Relaxed structures: P6/mmm NdGa2(10-12) on P6/mmm LaGa2(10-12)

1 cell of NdGa2(10-12) on 1 of LaGa2(10-12), with [1-210] along [1-210]; the film is strained by +1.9% and +1.2% in the plane and −1.1% along its normal. The learned potential PET-MAD placed the film on the substrate, for up to three pairs of terminations. DFT then relaxed up to 6 Å on each side of the interface, with the rest of the substrate held and the rest of the film rigid, and the same atoms of each slab alone.

The interface (28 Ga, 7 La and 7 Nd atoms), relaxed in r2SCAN+rVV10:
42
Lattice="4.2831 0 0 0 8.6544 0 0 0 38.4" pbc="T T F"
La 2.128 3.409 6.713
Ga 2.134 0.075 7.32
Ga 4.274 1.379 7.515
La 4.277 6.799 8.302
Ga 4.275 3.543 8.903
Ga 2.134 4.65 9.542
La 2.143 1.39 10.296
Ga 2.133 6.812 10.77
Ga 4.275 7.837 11.459
La 0 4.59 12.085
Ga 0 1.323 12.721
Ga 2.142 2.383 13.358
La 2.139 7.754 14.021
Ga 2.139 4.508 14.623
Ga 4.281 5.561 15.285
La 4.282 2.296 15.921
Ga 4.281 7.699 16.543
Ga 2.14 0.102 17.198
La 2.14 5.482 17.83
Ga 2.139 2.227 18.448
Ga 4.281 3.275 19.115
Nd 4.281 0.033 19.695
Ga 4.281 5.438 20.328
Ga 2.14 6.521 20.946
Nd 2.14 3.259 21.561
Ga 2.139 0.022 22.136
Ga 4.28 1.087 22.776
Nd 4.282 6.484 23.411
Ga 4.282 3.241 24.005
Ga 2.14 4.293 24.666
Nd 2.138 1.055 25.232
Ga 2.138 6.456 25.842
Ga 4.28 7.53 26.453
Nd 0.005 4.212 27.122
Ga 4.278 1.022 27.777
Ga 2.138 1.985 28.633
Nd 2.145 7.417 28.907
Ga 2.14 4.324 29.55
Ga 4.282 5.443 30.143
Nd 4.282 2.231 30.957
Ga 0 7.783 31.12
Ga 2.141 0.309 31.644

The strained slab of P6/mmm NdGa2(10-12) alone (14 Ga and 7 Nd atoms), relaxed in r2SCAN+rVV10:
21
Lattice="4.2831 0 0 0 8.6544 0 0 0 25.6" pbc="T T F"
Nd 4.278 8.526 6.996
Ga 4.279 5.169 7.567
Ga 2.138 6.482 7.749
Nd 2.138 3.266 8.608
Ga 2.138 0.007 9.16
Ga 4.279 1.111 9.826
Nd 4.281 6.528 10.487
Ga 4.28 3.318 10.989
Ga 2.139 4.311 11.73
Nd 2.137 1.087 12.28
Ga 2.137 6.489 12.89
Ga 4.279 7.563 13.501
Nd 0.003 4.245 14.17
Ga 4.277 1.054 14.825
Ga 2.137 2.018 15.681
Nd 2.144 7.45 15.955
Ga 2.139 4.356 16.598
Ga 4.281 5.475 17.191
Nd 4.281 2.264 18.005
Ga 4.282 7.816 18.168
Ga 2.14 0.342 18.692

The interface (28 Ga, 7 La and 7 Nd atoms), relaxed in r2SCAN+rVV10:
42
Lattice="4.2831 0 0 0 8.6544 0 0 0 38.4" pbc="T T F"
Ga 2.138 8.523 6.696
Ga 4.279 1.042 7.243
La 4.281 6.599 7.412
Ga 4.28 3.385 8.246
Ga 2.138 4.506 8.84
La 2.144 1.42 9.446
Ga 2.139 6.849 9.731
Ga 4.28 7.809 10.594
La 0.004 4.635 11.287
Ga 0 1.323 11.867
Ga 2.142 2.383 12.504
La 2.142 7.77 13.14
Ga 2.143 4.492 13.807
Ga 0.001 5.56 14.45
La 0.002 2.301 15.074
Ga 0.001 7.693 15.701
Ga 2.142 0.086 16.364
La 2.143 5.488 16.991
Ga 2.143 2.222 17.625
Ga 0.001 3.286 18.268
La 0.002 0.022 18.882
Ga 0.001 5.412 19.518
Ga 2.143 6.474 20.166
Nd 2.144 3.225 20.748
Ga 2.143 8.619 21.414
Ga 0.002 1.046 22.031
Nd 0.003 6.455 22.616
Ga 0.002 3.201 23.218
Ga 2.143 4.278 23.84
Nd 2.143 1.051 24.49
Ga 2.145 6.43 25.056
Ga 0.003 7.504 25.666
Nd 0.003 4.251 26.277
Ga 4.28 0.967 26.983
Ga 2.139 2.021 27.626
Nd 2.151 7.442 28.117
Ga 2.141 4.183 28.845
Ga 0.001 5.289 29.491
Nd 0.002 2.044 30.091
Ga 0.004 7.458 30.895
Ga 2.145 0.11 31.078
Nd 2.143 5.428 31.679

The strained slab of P6/mmm NdGa2(10-12) alone (14 Ga and 7 Nd atoms), relaxed in r2SCAN+rVV10:
21
Lattice="4.2831 0 0 0 8.6544 0 0 0 25.6" pbc="T T F"
Ga 0.008 4.959 6.944
Ga 2.149 6.164 7.545
Nd 2.149 3.116 7.793
Ga 2.149 8.552 8.464
Ga 0.008 0.997 9.078
Nd 0.008 6.557 9.697
Ga 0.007 3.24 10.162
Ga 2.149 4.284 10.887
Nd 2.149 1.112 11.514
Ga 2.15 6.469 12.08
Ga 0.009 7.543 12.69
Nd 0.009 4.29 13.301
Ga 0.003 1.006 14.006
Ga 2.144 2.061 14.65
Nd 2.156 7.482 15.141
Ga 2.146 4.223 15.869
Ga 0.006 5.329 16.515
Nd 0.008 2.083 17.115
Ga 0.009 7.498 17.919
Ga 2.15 0.149 18.102
Nd 2.148 5.468 18.703

The interface (28 Ga, 7 La and 7 Nd atoms), relaxed in r2SCAN+rVV10:
42
Lattice="4.2831 0 0 0 8.6544 0 0 0 38.4" pbc="T T F"
La 2.128 3.409 6.853
Ga 2.134 0.075 7.46
Ga 4.274 1.379 7.655
La 4.277 6.799 8.442
Ga 4.275 3.543 9.043
Ga 2.134 4.65 9.682
La 2.143 1.39 10.436
Ga 2.133 6.812 10.91
Ga 4.275 7.837 11.599
La 0 4.59 12.225
Ga 0 1.323 12.861
Ga 2.142 2.383 13.498
La 2.139 7.719 14.193
Ga 2.14 4.586 14.691
Ga 4.281 5.519 15.602
La 4.282 2.293 15.93
Ga 4.282 7.739 16.795
Ga 2.14 0.338 17.003
La 2.141 5.809 18.218
Ga 2.14 2.473 18.382
Ga 4.282 3.853 18.451
Ga 2.139 0.255 19.606
Ga 4.281 7.645 19.796
Nd 4.281 2.073 20.743
Ga 4.28 5.318 20.836
Ga 2.139 4.427 21.86
Nd 2.139 7.509 22.301
Ga 2.139 2.194 23.047
Ga 4.281 1.045 23.612
Nd 4.28 4.335 24.188
Ga 4.281 7.555 24.79
Ga 2.139 6.481 25.4
Nd 2.139 1.08 26.011
Ga 2.134 4.363 26.716
Ga 4.275 3.309 27.36
Nd 0.004 6.543 27.851
Ga 4.277 1.147 28.579
Ga 2.137 0.041 29.225
Nd 2.139 3.287 29.825
Ga 2.14 6.526 30.629
Ga 4.281 5.22 30.812
Nd 4.279 8.557 31.413
